Relaxed structures from a DFT study of an O vacancy holding one H in amorphous In-Zn oxide (In:Zn = 1:3)

They can include metastable forms and reference structures, such as a clean host or a free molecule. Learned potentials proposed many of the starting structures, and made any amorphous part.

A periodic cell (HIn18O80Zn54, charge +1), relaxed in HSE06:
153
Lattice="12.3963 0 0 0 12.3963 0 0 0 12.3963" pbc="T T T"
Zn 5.497 2.027 0.148
O 2.751 4.494 0.088
In 10.006 6.829 0.14
O 1.757 7.2 0.133
O 11.109 8.681 0.221
O 10.426 2.113 0.256
O 1.573 1.482 0.421
Zn 7.265 4.46 0.403
Zn 5.164 11.328 0.354
O 9.101 5.035 0.656
Zn 3.346 8.15 0.836
Zn 0.585 5.802 1.085
O 1.214 10.225 1.092
Zn 8.718 2.219 1.202
O 4.71 6.667 1.204
Zn 7.018 8.855 1.165
Zn 12.215 1.985 1.269
O 4.68 0.667 1.352
O 5.701 3.739 1.38
Zn 12.201 11.503 1.426
O 8.729 8.003 1.52
O 6.596 10.695 1.503
In 8.53 11.248 1.684
O 12.031 3.852 1.811
In 3.861 4.742 1.782
Zn 2.812 0.939 1.856
O 11.393 6.602 2.112
Zn 10.514 8.882 2.094
O 8.037 0.708 2.227
O 10.444 10.858 2.296
In 10.21 4.664 2.411
O 1.961 5.457 2.578
Zn 6.048 0.46 2.731
O 12.093 0.581 2.732
O 3.321 8.484 2.742
O 8.614 3.365 2.836
Zn 2.024 9.964 2.876
O 2.316 2.371 3.239
Zn 0.99 3.847 3.192
O 6.798 6.001 3.208
In 5.192 7.409 3.182
O 2.338 11.891 3.298
In 6.474 3.955 3.454
O 6.731 8.735 3.46
In 8.345 7.332 3.609
O 4.419 4.433 3.83
Zn 8.438 1.72 3.905
O 10.07 8.527 3.942
Zn 10.774 11.945 3.938
O 6.492 1.962 4.015
In 2.232 6.997 3.957
O 0.848 8.609 4.053
O 9.827 5.685 4.18
In 11.546 7.042 4.234
In 1.06 1.012 4.279
O 5.629 11.745 4.292
Zn 3.746 11.664 4.645
Zn 3.593 2.949 4.677
O 12.389 2.933 4.748
Zn 6.73 10.245 4.706
O 9.893 1.007 4.892
O 4.063 7.028 4.91
O 8.569 10.845 5.013
O 0.779 5.958 5.119
O 11.761 10.849 5.412
O 3.962 1.188 5.474
Zn 8.46 5.106 5.532
Zn 5.886 0.891 5.567
O 3.033 10.159 5.616
O 6.628 4.346 5.684
Zn 10.771 2.5 5.789
Zn 5.138 5.566 5.836
O 8.184 7.045 5.802
In 10.061 9.602 5.765
Zn 0.957 4.131 5.93
In 1.055 9.63 5.914
Zn 8.679 0.017 6.179
O 1.167 0.601 6.298
O 11.275 7.793 6.274
O 2.664 3.504 6.448
O 9.279 3.642 6.478
H 11.364 5.068 6.465
In 3.992 8.644 6.629
O 5.942 9.774 6.574
O 7.249 1.085 6.855
Zn 7.376 3.017 7.002
Zn 0.395 6.782 7.074
O 5.228 7.073 7.113
O 1.968 7.983 7.136
In 2.9 1.355 7.216
O 11.941 4.913 7.227
Zn 9.693 6.937 7.196
In 7.08 8.138 7.179
Zn 12.153 11.951 7.154
O 10.048 11.731 7.432
O 9.082 8.879 7.531
O 11.176 2.295 7.773
O 1.018 10.458 7.935
Zn 10.281 4.028 8.139
Zn 5.589 10.863 8.232
Zn 2.829 4.179 8.331
O 4.187 12.375 8.298
O 4.618 4.695 8.501
Zn 9.105 10.526 8.612
Zn 10.327 0.804 8.67
O 4.092 9.601 8.841
Zn 0.339 2.164 8.87
O 7.231 3.613 8.885
Zn 5.047 6.494 8.948
Zn 1.434 8.598 8.924
Zn 2.721 11.075 8.851
O 2.267 2.31 8.951
O 12.312 7.273 9.03
O 6.917 7.295 9.086
O 12.172 0.223 9.211
Zn 10.593 8.014 9.44
O 7.297 10.417 9.356
In 8.275 5.707 9.51
Zn 12.326 10.764 9.71
O 10.574 9.911 9.773
Zn 5.505 3.838 9.935
O 1.867 4.938 9.876
O 8.997 0.749 10.053
O 9.788 4.059 10.052
Zn 4.243 0.669 10.182
Zn 0.222 5.812 10.2
In 8.282 2.642 10.322
Zn 7.601 8.641 10.344
O 4.206 7.076 10.591
O 1.199 9.534 10.592
O 2.466 12.136 10.567
O 9.191 7.394 10.658
Zn 4.588 9.016 10.65
Zn 7.486 11.818 10.742
O 0.203 2.627 10.792
O 4.395 2.521 10.927
O 6.702 5.191 11.049
Zn 0.73 0.624 11.14
In 2.266 3.009 11.179
O 5.751 12.375 11.204
Zn 2.759 6.036 11.271
Zn 11.093 3.708 11.586
Zn 10.157 0.489 11.657
Zn 10.426 10.179 11.671
O 11.702 5.581 11.832
O 6.352 8.499 11.782
Zn 5.702 6.648 11.865
Zn 2.272 10.738 11.875
O 11.744 11.794 11.915
O 8.905 11.313 12.038
O 7.428 2.485 12.148
Zn 0.596 8.684 12.291
O 3.926 9.832 12.296

A periodic cell (HIn18O80Zn54, charge +1), relaxed in r2SCAN:
153
Lattice="12.3963 0 0 0 12.3963 0 0 0 12.3963" pbc="T T T"
Zn 5.533 2.003 0.075
O 2.607 4.531 0.121
In 10.098 6.865 0.101
O 10.451 2.12 0.196
O 1.837 7.275 0.24
O 11.172 8.72 0.207
Zn 5.16 11.352 0.336
O 1.576 1.512 0.373
Zn 7.295 4.407 0.358
O 9.088 5.097 0.593
Zn 3.434 8.183 0.972
Zn 8.737 2.144 1.127
Zn 0.621 5.785 1.052
O 1.256 10.251 1.103
Zn 12.24 2.016 1.24
O 4.687 0.683 1.325
O 5.708 3.712 1.294
O 4.777 6.635 1.301
Zn 6.913 8.85 1.26
Zn 12.253 11.548 1.383
O 8.751 8.117 1.494
O 6.58 10.742 1.526
In 8.575 11.166 1.643
In 3.802 4.692 1.73
Zn 2.812 0.956 1.821
O 12.006 3.863 1.806
O 11.385 6.624 2.063
Zn 10.634 8.88 2.095
O 8.079 0.651 2.18
O 10.512 10.861 2.269
In 10.163 4.669 2.378
O 1.909 5.459 2.611
Zn 6.083 0.349 2.682
O 12.099 0.612 2.701
O 8.581 3.32 2.743
O 3.387 8.437 2.886
Zn 2.038 9.916 2.898
O 2.288 2.389 3.194
Zn 0.935 3.876 3.245
O 2.336 11.876 3.274
In 6.403 3.832 3.374
O 6.94 5.88 3.438
In 5.203 7.165 3.381
O 6.667 8.651 3.416
In 8.415 7.416 3.545
O 4.4 4.409 3.692
Zn 8.478 1.678 3.841
O 10.14 8.566 3.945
Zn 10.832 11.921 3.915
O 6.529 1.871 4
In 2.227 6.938 4.043
O 0.852 8.574 4.044
O 9.773 5.718 4.136
In 11.551 6.993 4.237
In 1.077 1.01 4.263
O 5.609 11.686 4.27
Zn 3.554 2.989 4.643
Zn 3.723 11.635 4.63
Zn 6.685 10.17 4.691
O 12.369 2.945 4.772
O 9.886 0.94 4.879
O 4.018 6.862 5.095
O 8.518 10.728 5.084
Zn 8.063 5.206 5.231
O 0.721 5.893 5.182
O 3.938 1.188 5.417
O 11.779 10.854 5.415
Zn 5.849 0.828 5.539
Zn 10.747 2.477 5.731
O 3.017 10.161 5.653
O 6.388 4.273 5.752
O 8.237 7.083 5.818
In 10.094 9.574 5.828
In 1.031 9.56 5.937
O 9.001 3.532 6.003
Zn 0.847 4.095 6.072
Zn 8.617 12.366 6.142
O 1.135 0.683 6.303
Zn 4.941 5.416 6.318
O 11.358 7.796 6.277
O 2.704 3.551 6.379
O 5.973 9.79 6.588
In 3.99 8.656 6.691
H 9.319 4.06 6.758
O 7.185 1.012 6.876
Zn 7.17 2.946 6.941
Zn 9.813 6.728 7.045
Zn 0.418 6.659 7.141
Zn 12.181 11.957 7.138
In 2.908 1.412 7.196
O 5.284 7.163 7.227
O 1.961 7.969 7.182
In 7.159 8.177 7.229
O 10.025 11.739 7.392
O 10.959 2.558 7.731
O 9.217 8.769 7.676
O 0.217 4.78 7.851
O 1.017 10.492 7.945
Zn 10.691 4.525 8.234
Zn 5.604 10.905 8.217
O 4.195 0.007 8.276
Zn 2.695 4.288 8.266
O 4.579 4.777 8.325
Zn 10.313 0.902 8.531
Zn 9.11 10.578 8.627
Zn 0.256 2.384 8.758
O 7.221 3.638 8.816
Zn 2.729 11.084 8.84
O 2.219 2.388 8.902
Zn 1.368 8.63 8.941
O 4.131 9.644 8.881
Zn 5.078 6.542 9.033
O 12.157 0.358 9.102
O 7.024 7.221 9.106
O 12.271 7.335 9.056
Zn 10.549 8.122 9.278
O 7.307 10.38 9.352
In 8.267 5.645 9.669
Zn 12.346 10.887 9.724
Zn 5.462 3.859 9.801
O 10.607 10.004 9.757
O 9.021 0.71 9.971
O 2.04 5.007 9.952
Zn 0.266 5.713 10.014
O 9.782 4.137 10.064
Zn 4.248 0.697 10.151
In 8.326 2.614 10.207
Zn 7.637 8.618 10.38
O 2.48 12.176 10.547
O 9.254 7.388 10.601
O 1.222 9.606 10.593
O 0.181 2.706 10.72
O 4.26 7.097 10.66
Zn 4.605 9.045 10.685
Zn 7.493 11.809 10.73
O 4.413 2.57 10.857
O 6.625 5.165 11.039
Zn 0.742 0.723 11.051
In 2.273 3.074 11.11
O 5.764 0.015 11.187
Zn 2.744 6.14 11.342
Zn 10.195 0.499 11.576
Zn 11.108 3.759 11.601
Zn 10.465 10.188 11.652
O 11.792 5.606 11.758
O 6.382 8.494 11.818
O 11.8 11.828 11.848
Zn 2.299 10.795 11.886
Zn 5.725 6.638 11.956
O 8.933 11.325 11.995
O 7.468 2.464 12.058
Zn 0.66 8.71 12.27
O 3.943 9.845 12.339

A periodic cell (HIn18O80Zn54, charge +1), relaxed in HSE06:
153
Lattice="12.3963 0 0 0 12.3963 0 0 0 12.3963" pbc="T T T"
Zn 5.52 2.03 0.081
O 2.66 4.52 0.12
In 10.1 6.853 0.09
O 10.454 2.119 0.205
O 1.835 7.273 0.232
O 11.158 8.707 0.198
Zn 7.299 4.422 0.349
Zn 5.18 11.357 0.335
O 1.575 1.519 0.388
O 9.102 5.097 0.599
Zn 3.429 8.182 0.973
Zn 8.736 2.171 1.129
Zn 0.615 5.808 1.067
O 1.25 10.241 1.109
Zn 6.942 8.852 1.244
O 4.691 0.692 1.321
Zn 12.236 2.015 1.265
O 5.712 3.739 1.296
O 4.788 6.647 1.307
Zn 12.244 11.534 1.39
O 8.75 8.073 1.492
O 6.612 10.737 1.513
In 8.579 11.213 1.618
In 3.814 4.72 1.739
Zn 2.815 0.961 1.834
O 11.993 3.861 1.832
O 11.388 6.626 2.071
Zn 10.599 8.872 2.083
O 8.075 0.672 2.175
O 10.486 10.855 2.267
In 10.162 4.681 2.378
O 1.919 5.467 2.609
Zn 6.082 0.366 2.684
O 12.101 0.592 2.719
O 8.58 3.343 2.742
O 3.38 8.431 2.885
Zn 2.038 9.915 2.901
O 2.274 2.382 3.211
Zn 0.936 3.885 3.253
O 2.336 11.877 3.285
In 6.39 3.842 3.366
O 6.921 5.885 3.443
In 5.203 7.191 3.378
O 6.674 8.649 3.413
In 8.406 7.406 3.54
O 4.393 4.385 3.685
Zn 8.474 1.703 3.834
O 10.131 8.548 3.939
Zn 10.824 11.909 3.925
O 6.524 1.891 3.986
In 2.227 6.939 4.045
O 9.766 5.727 4.123
O 0.86 8.568 4.063
In 11.548 6.99 4.231
In 1.074 1.012 4.266
O 5.615 11.689 4.263
Zn 3.727 11.641 4.639
Zn 3.545 2.979 4.651
Zn 6.693 10.176 4.69
O 12.375 2.939 4.788
O 9.877 0.945 4.869
O 4.021 6.862 5.074
O 8.526 10.71 5.111
Zn 8.051 5.206 5.218
O 0.717 5.888 5.157
O 3.938 1.183 5.434
O 11.765 10.818 5.427
Zn 5.852 0.841 5.522
Zn 10.745 2.473 5.735
O 3.025 10.153 5.652
O 6.389 4.27 5.752
O 8.212 7.086 5.806
In 10.09 9.538 5.812
In 1.045 9.573 5.932
O 9.011 3.549 6.006
Zn 0.845 4.101 6.083
Zn 8.635 12.362 6.145
O 1.139 0.656 6.292
Zn 4.953 5.425 6.317
O 11.329 7.76 6.263
O 2.694 3.534 6.389
O 5.969 9.777 6.588
In 3.982 8.658 6.694
O 7.193 1.02 6.85
H 9.31 4.087 6.753
Zn 7.186 2.951 6.946
Zn 9.783 6.719 7.029
Zn 0.405 6.667 7.129
Zn 12.173 11.945 7.141
In 2.894 1.401 7.193
O 5.269 7.175 7.222
O 1.951 7.98 7.162
In 7.15 8.173 7.215
O 10.036 11.762 7.406
O 10.975 2.549 7.735
O 9.212 8.763 7.659
O 0.211 4.798 7.853
O 1.017 10.488 7.944
Zn 5.596 10.893 8.217
O 4.182 0.008 8.274
Zn 2.709 4.266 8.28
Zn 10.697 4.495 8.251
O 4.582 4.782 8.331
Zn 10.318 0.906 8.553
Zn 9.126 10.563 8.604
Zn 0.266 2.358 8.777
O 7.227 3.627 8.828
O 2.227 2.373 8.901
Zn 1.345 8.633 8.927
O 4.125 9.641 8.88
Zn 2.729 11.087 8.85
Zn 5.084 6.545 9.028
O 12.159 0.354 9.116
O 7.032 7.215 9.08
O 12.267 7.334 9.055
Zn 10.545 8.116 9.287
O 7.322 10.384 9.34
In 8.275 5.648 9.65
Zn 12.346 10.886 9.729
Zn 5.468 3.858 9.8
O 10.609 9.998 9.756
O 9.02 0.745 9.984
O 2.041 4.995 9.964
Zn 0.274 5.714 10.008
O 9.775 4.135 10.077
Zn 4.244 0.694 10.154
In 8.323 2.632 10.228
Zn 7.633 8.611 10.359
O 9.249 7.373 10.6
O 1.219 9.601 10.592
O 2.477 12.169 10.561
O 0.2 2.706 10.733
O 4.261 7.097 10.655
Zn 4.597 9.043 10.69
Zn 7.502 11.818 10.708
O 4.407 2.57 10.854
O 6.642 5.181 11.029
Zn 0.755 0.723 11.074
In 2.276 3.082 11.12
O 5.766 -0.001 11.172
Zn 2.757 6.129 11.35
Zn 10.204 0.505 11.576
Zn 11.114 3.758 11.607
Zn 10.47 10.191 11.649
O 11.795 5.607 11.759
O 6.391 8.499 11.805
Zn 5.725 6.652 11.944
Zn 2.297 10.773 11.886
O 11.801 11.827 11.855
O 8.941 11.334 11.984
O 7.463 2.479 12.062
Zn 0.651 8.707 12.27
O 3.949 9.848 12.344

A periodic cell (HIn18O80Zn54, charge +1), relaxed in r2SCAN:
153
Lattice="12.3963 0 0 0 12.3963 0 0 0 12.3963" pbc="T T T"
O 2.829 4.576 0.041
O 1.669 7.249 0.043
In 10.003 6.765 0.149
O 8.404 10.694 0.09
Zn 5.507 1.929 0.199
O 10.47 2.199 0.447
O 1.646 1.663 0.485
Zn 7.403 8.974 0.474
Zn 5.133 11.193 0.516
Zn 7.332 4.519 0.566
O 9.339 4.851 0.559
Zn 3.252 8.164 0.647
Zn 0.592 5.798 0.99
O 1.07 10.307 0.966
Zn 8.713 1.859 1.234
O 4.734 6.885 1.232
Zn 12.071 11.593 1.34
Zn 12.296 2.205 1.364
O 5.526 3.602 1.425
O 4.676 0.584 1.452
O 8.718 7.969 1.472
In 3.929 4.902 1.771
O 6.271 10.076 1.761
O 12.153 4.075 1.936
Zn 2.876 1.144 1.95
O 11.407 6.86 1.987
Zn 10.517 8.804 2.033
O 10.447 10.768 2.254
In 8.277 10.905 2.321
O 7.88 0.511 2.36
O 7.23 5.611 2.374
In 10.182 4.514 2.478
O 2.099 5.622 2.486
O 3.193 8.881 2.456
O 12.099 0.672 2.653
O 8.65 3.156 2.769
In 5.195 8.416 2.796
Zn 1.828 10.224 2.777
Zn 5.956 0.576 2.892
O 2.342 2.622 3.314
In 6.555 3.902 3.288
O 2.293 12.066 3.298
Zn 1.01 4.239 3.52
In 8.231 7.065 3.48
In 2.295 7.274 3.717
Zn 10.879 11.955 3.813
O 9.899 8.402 3.94
O 0.815 8.769 3.893
O 6.808 8.499 4.044
Zn 8.405 1.791 4.116
O 4.661 4.567 4.081
O 6.444 2.048 4.197
O 9.896 5.647 4.223
In 11.55 7.09 4.158
In 1.04 1.203 4.262
O 5.53 11.713 4.356
O 4.143 7.559 4.577
O 8.481 10.818 4.561
O 12.28 3.014 4.735
Zn 3.613 11.726 4.703
Zn 3.553 3.14 4.825
O 0.84 5.963 4.805
O 9.901 0.838 4.869
Zn 6.613 10.236 4.92
Zn 5.162 6.011 5.261
O 11.737 10.918 5.333
O 7.271 6.162 5.383
O 3.899 1.272 5.497
In 10.018 9.652 5.619
Zn 5.751 0.892 5.683
Zn 10.631 2.44 5.689
O 2.93 10.247 5.71
Zn 8.811 5.052 5.842
O 8.776 3.148 5.879
In 0.942 9.554 5.893
Zn 8.546 12.255 5.95
O 11.618 8.034 6.165
O 1.156 0.679 6.273
O 2.503 3.475 6.519
Zn 0.568 3.652 6.479
In 3.966 8.704 6.641
Zn 0.758 6.513 6.702
O 6.024 9.619 6.679
In 7.05 7.712 6.821
O 7.11 0.646 6.933
O 5.003 6.934 6.977
Zn 12.145 11.966 7.016
O 1.95 7.947 7.154
O 8.991 8.567 7.171
O 9.729 11.355 7.215
In 2.876 1.373 7.298
Zn 7.799 2.415 7.391
O 11.48 2.634 7.457
Zn 10.5 7.215 7.58
O 0.009 5.116 7.747
O 9.411 5.594 7.7
O 0.922 10.471 7.913
Zn 10.636 4.165 8.234
Zn 5.64 10.847 8.228
H 9.204 1.852 8.286
O 4.182 12.353 8.328
Zn 2.693 4.179 8.357
Zn 8.915 10.132 8.456
Zn 9.855 0.392 8.568
O 4.506 4.519 8.694
O 4.065 9.615 8.741
Zn 2.664 11.024 8.729
Zn 4.964 6.341 8.819
O 6.926 6.975 8.809
Zn 1.113 8.587 8.809
O 11.762 0.169 8.869
Zn 0.175 1.971 8.916
O 2.117 2.251 9.046
O 7.174 3.421 8.986
O 11.875 7.443 9.051
O 7.234 10.326 9.385
In 8.171 5.45 9.574
Zn 12.153 10.852 9.71
Zn 0.069 5.708 9.799
O 10.304 10.104 9.842
O 1.773 4.851 9.954
Zn 7.508 8.406 10.005
Zn 5.46 3.733 10.102
O 9.734 3.96 10.059
Zn 10.658 8.259 10.243
Zn 4.281 0.524 10.25
O 9.039 0.474 10.449
In 8.291 2.417 10.406
O 4.167 7.027 10.481
Zn 4.571 8.975 10.495
O 1.006 9.531 10.505
O 2.429 12.067 10.512
O 9.049 7.19 10.612
O 12.34 2.296 10.837
O 4.365 2.361 11.004
Zn 7.493 11.585 10.953
In 2.271 3.047 11.172
O 6.64 5.105 11.177
Zn 2.659 6.074 11.174
Zn 10.742 1.053 11.307
Zn 0.97 0.589 11.368
O 5.753 12.252 11.365
O 6.29 8.419 11.465
O 11.746 5.626 11.66
Zn 10.825 3.895 11.76
Zn 5.611 6.614 11.846
Zn 10.159 10.534 11.788
Zn 2.213 10.602 11.753
O 11.712 11.843 11.795
O 3.905 9.808 12.142
O 7.432 2.485 12.269
Zn 0.458 8.701 12.257
O 10.942 8.727 12.268

A periodic cell (HIn18O80Zn54, charge +1), relaxed in HSE06:
153
Lattice="12.3963 0 0 0 12.3963 0 0 0 12.3963" pbc="T T T"
O 2.86 4.565 0.036
O 1.669 7.247 0.044
O 8.408 10.699 0.09
Zn 5.496 1.946 0.196
In 10.002 6.772 0.154
O 10.47 2.207 0.444
O 1.647 1.676 0.487
Zn 7.404 8.986 0.483
Zn 5.137 11.199 0.507
Zn 7.335 4.522 0.565
O 9.341 4.87 0.572
Zn 3.251 8.161 0.652
Zn 0.574 5.817 1.003
O 1.069 10.306 0.972
Zn 8.704 1.867 1.224
O 4.741 6.887 1.237
Zn 12.064 11.588 1.346
O 4.681 0.596 1.448
Zn 12.29 2.209 1.373
O 5.519 3.624 1.426
O 8.719 7.96 1.471
In 3.93 4.919 1.763
O 6.278 10.086 1.764
Zn 2.875 1.143 1.956
O 12.13 4.082 1.953
O 11.412 6.881 1.991
Zn 10.502 8.804 2.039
O 10.433 10.767 2.258
In 8.277 10.92 2.313
O 7.881 0.51 2.352
O 7.242 5.603 2.397
In 10.164 4.518 2.481
O 2.111 5.623 2.489
O 3.196 8.87 2.461
O 12.11 0.666 2.667
O 8.644 3.163 2.754
In 5.185 8.415 2.788
Zn 1.839 10.22 2.777
Zn 5.96 0.566 2.892
O 2.338 2.619 3.33
In 6.539 3.9 3.276
O 2.297 12.068 3.306
Zn 1.003 4.236 3.519
In 8.226 7.071 3.48
In 2.293 7.268 3.72
Zn 10.879 11.955 3.82
O 9.895 8.391 3.947
O 0.826 8.757 3.902
O 6.796 8.496 4.007
Zn 8.406 1.816 4.111
O 4.674 4.564 4.094
O 6.444 2.056 4.181
O 9.895 5.656 4.207
In 11.547 7.089 4.152
In 1.048 1.206 4.265
O 5.526 11.71 4.357
O 4.133 7.553 4.571
O 8.481 10.805 4.556
O 12.285 3 4.745
Zn 3.609 11.729 4.721
Zn 3.555 3.141 4.837
O 0.83 5.967 4.788
O 9.89 0.843 4.86
Zn 6.61 10.224 4.907
Zn 5.178 6.027 5.257
O 11.728 10.893 5.337
O 7.282 6.2 5.398
O 3.903 1.272 5.516
In 10.014 9.643 5.611
Zn 5.758 0.893 5.663
Zn 10.632 2.432 5.694
O 2.924 10.226 5.703
Zn 8.81 5.069 5.839
O 8.783 3.166 5.873
In 0.941 9.539 5.89
Zn 8.556 12.244 5.947
O 11.614 8.019 6.155
O 1.166 0.669 6.264
O 2.5 3.464 6.53
Zn 0.566 3.639 6.488
In 3.958 8.7 6.638
Zn 0.745 6.509 6.687
O 6.02 9.607 6.668
In 7.047 7.72 6.842
O 7.122 0.664 6.911
O 5.004 6.952 6.978
Zn 12.159 11.951 7.015
O 1.944 7.942 7.141
O 8.991 8.573 7.161
O 9.737 11.364 7.217
In 2.872 1.371 7.297
Zn 7.799 2.425 7.38
O 11.481 2.627 7.464
Zn 10.495 7.213 7.578
O 0.009 5.112 7.747
O 9.408 5.593 7.706
O 0.922 10.457 7.905
Zn 10.629 4.158 8.229
Zn 5.635 10.821 8.23
H 9.215 1.882 8.293
O 4.165 12.35 8.323
Zn 2.704 4.162 8.371
Zn 8.929 10.137 8.449
Zn 9.869 0.407 8.565
O 4.511 4.524 8.693
O 4.064 9.606 8.739
Zn 2.665 11.018 8.736
Zn 4.965 6.342 8.815
O 6.936 6.968 8.809
Zn 1.092 8.584 8.795
O 11.772 0.164 8.868
Zn 0.186 1.963 8.92
O 2.129 2.241 9.048
O 7.182 3.425 8.99
O 11.869 7.436 9.049
O 7.245 10.312 9.376
In 8.175 5.449 9.578
Zn 12.148 10.848 9.711
Zn 0.071 5.705 9.801
O 10.305 10.094 9.844
O 1.771 4.839 9.967
Zn 7.511 8.395 10.014
Zn 5.465 3.737 10.095
O 9.726 3.961 10.064
Zn 4.271 0.524 10.247
Zn 10.663 8.252 10.252
O 9.043 0.497 10.443
In 8.29 2.424 10.399
O 4.167 7.026 10.483
Zn 4.566 8.969 10.504
O 1.001 9.525 10.501
O 2.418 12.062 10.52
O 9.055 7.18 10.617
O 12.353 2.291 10.837
Zn 7.497 11.582 10.941
O 4.362 2.364 10.997
In 2.275 3.049 11.178
O 6.651 5.112 11.176
Zn 2.662 6.065 11.182
Zn 10.752 1.06 11.308
O 5.75 12.234 11.344
Zn 0.969 0.595 11.377
O 6.297 8.422 11.47
O 11.735 5.635 11.665
Zn 2.209 10.591 11.748
Zn 10.806 3.911 11.771
Zn 5.613 6.622 11.837
Zn 10.162 10.528 11.785
O 11.708 11.848 11.806
O 3.899 9.804 12.145
O 7.428 2.492 12.253
Zn 0.458 8.703 12.259
O 10.941 8.719 12.266
